Relaxed structures: R3c LiNbO3(11-20) on P42/mnm TiO2(100)

1 cell of LiNbO3(11-20) on 3 of TiO2(100), with [1-10-1] along [01-1]; the film is strained by +0.2% and −0.4% in the plane and +0.1% along its normal. The learned potential PET-MAD placed the film on the substrate, for up to three pairs of terminations. DFT then relaxed up to 6 Å on each side of the interface, with the rest of the substrate held and the rest of the film rigid, and the same atoms of each slab alone.

The interface (16 Li, 16 Nb, 96 O and 24 Ti atoms), relaxed in r2SCAN+rVV10:
152
Lattice="2.9574 4.5875 0 -5.9148 4.5875 0 0 0 51.84" pbc="T T F"
O -0.002 1.715 6.743
O -2.959 6.302 6.743
O -0.002 6.302 6.743
Ti -1.482 2.211 7.718
Ti -4.44 6.798 7.718
Ti -1.482 6.798 7.718
O -2.955 3.413 8.5
O 0.003 3.413 8.5
O -2.955 8 8.5
O -4.435 5.592 9.086
O -1.478 5.592 9.086
O 1.48 5.592 9.086
Ti -2.967 4.555 9.96
Ti -0.01 4.555 9.96
Ti -2.967 9.142 9.96
O -4.437 3.74 10.854
O -1.479 3.74 10.854
O 1.478 3.74 10.854
O 0 1.45 11.368
O -2.957 6.037 11.368
O 0.001 6.037 11.368
Ti -1.479 2.294 12.273
Ti 1.479 2.294 12.273
Ti -1.479 6.881 12.273
O -2.957 3.192 13.171
O 0 3.192 13.171
O -2.957 7.779 13.171
O -4.436 5.485 13.669
O -1.479 5.485 13.669
O 1.479 5.485 13.669
Ti 0 0 14.567
Ti -2.957 4.587 14.567
Ti 0 4.588 14.567
O -4.436 3.689 15.465
O -1.479 3.689 15.465
O 1.479 3.689 15.465
O 0 1.396 15.962
O -2.957 5.983 15.962
O 0 5.983 15.962
Ti -1.479 2.294 16.86
Ti 1.479 2.294 16.86
Ti -1.479 6.881 16.86
O -2.957 3.192 17.758
O 0 3.192 17.758
O -2.957 7.779 17.758
O -4.436 5.485 18.256
O -1.479 5.485 18.256
O 1.479 5.485 18.256
Ti 0 0 19.154
Ti -2.957 4.587 19.154
Ti 0 4.588 19.154
O -4.43 3.683 20.034
O -1.479 3.681 20.046
O 1.474 3.69 20.042
O 0.002 1.383 20.569
O -2.964 5.978 20.564
O 0.004 5.966 20.558
Ti -1.466 2.243 21.383
Ti -1.538 6.898 21.441
Ti 1.503 2.357 21.516
O -2.954 3.209 22.306
O -0.012 3.215 22.344
O -2.951 7.826 22.296
O -1.486 5.539 22.872
O -4.413 5.568 22.904
O 1.467 5.551 22.912
Ti -0.043 4.665 23.634
Ti -3.03 4.422 23.703
Ti 0.061 0.156 23.898
O -4.459 3.672 24.555
O 1.527 3.644 24.652
O -1.514 3.697 24.652
O 0.149 1.281 25.329
O -0.085 5.703 25.307
O -2.986 5.733 25.516
Li -1.537 2.057 25.999
Nb 1.435 2.584 26.234
Nb -1.447 4.955 26.348
Li -4.424 4.146 26.405
O -0.026 3.501 26.966
O -2.706 3.49 27.174
O -3.115 8.027 27.263
O -4.565 5.745 27.793
O -1.287 5.836 27.982
O -1.52 1.188 28.183
Nb 0.002 0.316 28.813
Nb -2.91 2.631 28.85
Li -2.976 6.524 28.823
Li 0.055 4.198 28.858
O -4.429 3.518 29.492
O 1.708 3.483 29.741
O -1.561 3.493 29.837
O -0.101 5.795 30.414
O 0.228 1.203 30.466
O -2.966 5.787 30.726
Li -1.452 1.915 31.394
Nb 1.507 2.621 31.401
Li -4.406 4.204 31.402
Nb -1.451 4.915 31.393
O -0.007 3.494 32.068
O -2.725 3.486 32.299
O -3.057 8.065 32.392
O -4.535 5.771 32.957
O -1.248 5.781 33.051
O -1.488 1.199 33.284
Nb 0.028 0.328 33.951
Nb -2.929 2.621 33.959
Li 0.031 4.204 33.959
Li -2.931 6.503 33.952
O -4.444 3.494 34.625
O 1.712 3.486 34.856
O -1.579 3.478 34.95
O -0.099 5.771 35.514
O 0.231 1.194 35.608
O -2.966 5.787 35.841
Li -1.452 1.915 36.509
Nb 1.507 2.621 36.516
Li -4.406 4.204 36.517
Nb -1.451 4.915 36.508
O -0.007 3.494 37.183
O -2.725 3.486 37.414
O -3.057 8.065 37.508
O -4.535 5.771 38.072
O -1.248 5.781 38.166
O -1.488 1.199 38.399
Nb 0.028 0.328 39.066
Nb -2.929 2.621 39.074
Li 0.031 4.204 39.074
Li -2.931 6.503 39.067
O -4.444 3.494 39.74
O 1.736 3.49 39.986
O -1.6 3.506 40.065
O 0.198 1.264 40.708
O -0.054 5.815 40.666
O -2.943 5.782 40.984
Li -1.449 2.073 41.479
Nb 1.437 2.534 41.644
Li -4.269 4.227 41.567
Nb -1.384 5.026 41.719
O 0.033 3.57 42.327
O -2.602 3.493 42.511
O -2.966 8.161 42.464
O -4.578 5.857 43.151
O -1.272 5.9 43.355
O 1.424 5.687 44.067
Nb -2.938 9.066 44.094
Nb -2.704 2.768 44.212
Li 0.248 3.957 44.386
Li -3.1 6.071 44.358
O -4.191 3.81 44.892
O 2.041 3.242 45.007
O -1.448 3.604 45.121

The strained slab of R3c LiNbO3(11-20) alone (16 Li, 16 Nb and 48 O atoms), relaxed in r2SCAN+rVV10:
80
Lattice="2.9574 4.5875 0 -5.9148 4.5875 0 0 0 33.6" pbc="T T F"
O 0.027 5.93 6.905
O 0.564 0.935 7.032
O -2.712 6.114 7.134
Li -1.226 1.664 7.629
Li -4.59 3.768 7.647
Nb -1.218 5.071 7.801
O -0.049 3.403 7.926
Nb -4.411 6.771 7.925
O -2.746 3.627 8.676
O -3.106 8.15 8.885
O -1.123 5.801 9.502
O -4.455 5.882 9.566
O -1.444 1.288 9.704
Nb -2.861 2.741 10.304
Nb -0.036 0.249 10.386
Li 0.029 4.376 10.549
Li -2.796 6.523 10.455
O -4.42 3.496 11.044
O 1.677 3.57 11.33
O -1.532 3.532 11.364
O 0.259 1.201 12.049
O -0.124 5.814 11.965
O -2.966 5.793 12.293
Li -1.452 1.921 12.961
Nb 1.507 2.627 12.967
Li -4.405 4.21 12.968
Nb -1.45 4.921 12.96
O -0.007 3.5 13.634
O -2.724 3.492 13.865
O -3.057 8.071 13.959
O -4.535 5.777 14.523
O -1.248 5.787 14.617
O -1.488 1.205 14.85
Nb 0.028 0.334 15.517
Nb -2.929 2.627 15.525
Li 0.031 4.21 15.525
Li -2.931 6.508 15.518
O -4.444 3.5 16.192
O 1.712 3.492 16.423
O -1.579 3.484 16.517
O -0.099 5.777 17.081
O 0.231 1.2 17.175
O -2.966 5.793 17.408
Li -1.452 1.921 18.076
Nb 1.507 2.627 18.083
Li -4.405 4.21 18.083
Nb -1.45 4.921 18.075
O -0.007 3.5 18.749
O -2.724 3.492 18.98
O -3.057 8.071 19.074
O -4.535 5.777 19.638
O -1.248 5.787 19.732
O -1.488 1.205 19.965
Nb 0.028 0.334 20.633
Nb -2.929 2.627 20.64
Li 0.031 4.21 20.641
Li -2.931 6.508 20.633
O -4.444 3.5 21.307
O -1.6 3.512 21.631
O 1.736 3.496 21.552
O -0.054 5.821 22.232
O 0.198 1.27 22.275
O -2.942 5.788 22.55
Li -1.448 2.079 23.046
Li -4.269 4.233 23.134
Nb 1.437 2.54 23.211
Nb -1.384 5.032 23.286
O 0.033 3.576 23.894
O -2.966 8.166 24.031
O -2.602 3.499 24.078
O -4.577 5.863 24.717
O -1.272 5.906 24.921
O 1.424 5.693 25.634
Nb -2.937 9.072 25.661
Nb -2.704 2.774 25.779
Li -3.1 6.077 25.924
Li 0.248 3.963 25.952
O -4.191 3.816 26.459
O 2.041 3.248 26.573
O -1.448 3.61 26.687

The strained slab of R3c LiNbO3(11-20) alone (16 Li, 16 Nb and 48 O atoms), relaxed in r2SCAN+rVV10:
80
Lattice="2.9574 4.5875 0 -5.9148 4.5875 0 0 0 34.56" pbc="T T F"
O -3.579 3.815 6.769
O -0.207 1.385 7.372
O -0.145 5.646 7.61
Nb -1.155 7.343 8.018
Nb 1.608 4.976 8.247
O -3.087 7.889 8.199
Li -4.545 6.535 8.323
Li -1.336 4.248 8.437
O 0.269 3.434 9.192
O -3.009 3.453 9.354
O -1.697 5.823 9.787
O -1.228 1.138 9.944
O -4.498 5.728 10.171
Nb -2.912 4.943 10.845
Li -0.042 6.524 10.802
Nb 0.05 2.63 10.856
Li -2.89 8.884 11.005
O -1.47 3.514 11.506
O -4.221 3.484 11.776
O 1.403 3.487 11.847
O -0.105 1.196 12.424
O -2.732 5.79 12.516
O -0.012 5.791 12.752
Li -1.451 4.208 13.427
Nb 1.504 4.92 13.419
Li -4.413 6.507 13.42
Nb -1.453 7.213 13.427
O -2.968 8.086 14.094
O 0.23 3.491 14.325
O -3.06 3.482 14.418
O -1.581 5.775 14.983
O -1.251 1.198 15.076
O -4.448 5.791 15.31
Nb 0.026 2.625 15.984
Nb -2.932 4.92 15.977
Li 0.024 6.507 15.978
Li -2.93 8.796 15.985
O -1.489 3.498 16.651
O -4.206 3.491 16.882
O 1.376 3.482 16.976
O -0.102 1.188 17.54
O -2.73 5.785 17.634
O -0.012 5.791 17.867
Li -1.451 4.208 18.543
Nb 1.504 4.92 18.534
Li -4.413 6.507 18.535
Nb -1.453 7.213 18.542
O -2.968 8.086 19.209
O 0.23 3.491 19.44
O -3.06 3.482 19.534
O -1.581 5.775 20.098
O -1.251 1.198 20.192
O -4.448 5.791 20.425
Nb 0.026 2.625 21.099
Nb -2.932 4.92 21.092
Li 0.024 6.507 21.093
Li -2.93 8.796 21.1
O -1.489 3.498 21.766
O -4.212 3.492 21.999
O 1.379 3.48 22.091
O -0.072 1.183 22.662
O -2.737 5.769 22.749
O 0.003 5.804 23.011
Li -4.364 6.598 23.502
Nb 1.53 4.923 23.647
Li -1.518 4.239 23.711
Nb -1.431 7.237 23.666
O -3.017 8.019 24.341
O 0.253 3.426 24.561
O -3.165 3.519 24.726
O -1.531 5.756 25.183
O -1.21 1.134 25.31
Li 0.152 6.537 26.045
Li -3.071 8.834 26.168
Nb 0.126 2.684 26.258
O -4.575 5.59 26.303
Nb -2.646 5.039 26.496
O -1.624 3.338 26.905
O 1.277 3.67 27.138
O -2.13 6.055 27.789
